Relaxed crystal structures

InRe3N6 (R32), relaxed in r2SCAN:
{"group": "R32", "cell": {"a": 4.85, "c": 17.527}, "sites": [["In", "3a", 0, 0, 0], ["Re", "9e", 0.332, 0, 0.5], ["N", "18f", 0.6748, 0.0019, 0.0954]]}

In2W3N6 (P6322), relaxed in r2SCAN:
{"group": "P6_322", "cell": {"a": 5.069, "c": 11.281}, "sites": [["In", "2b", 0, 0, 0.25], ["In", "2c", "1/3", "2/3", 0.25], ["W", "6g", 0.3363, 0, 0], ["N", "12i", 0.6678, -0.0071, 0.1131]]}
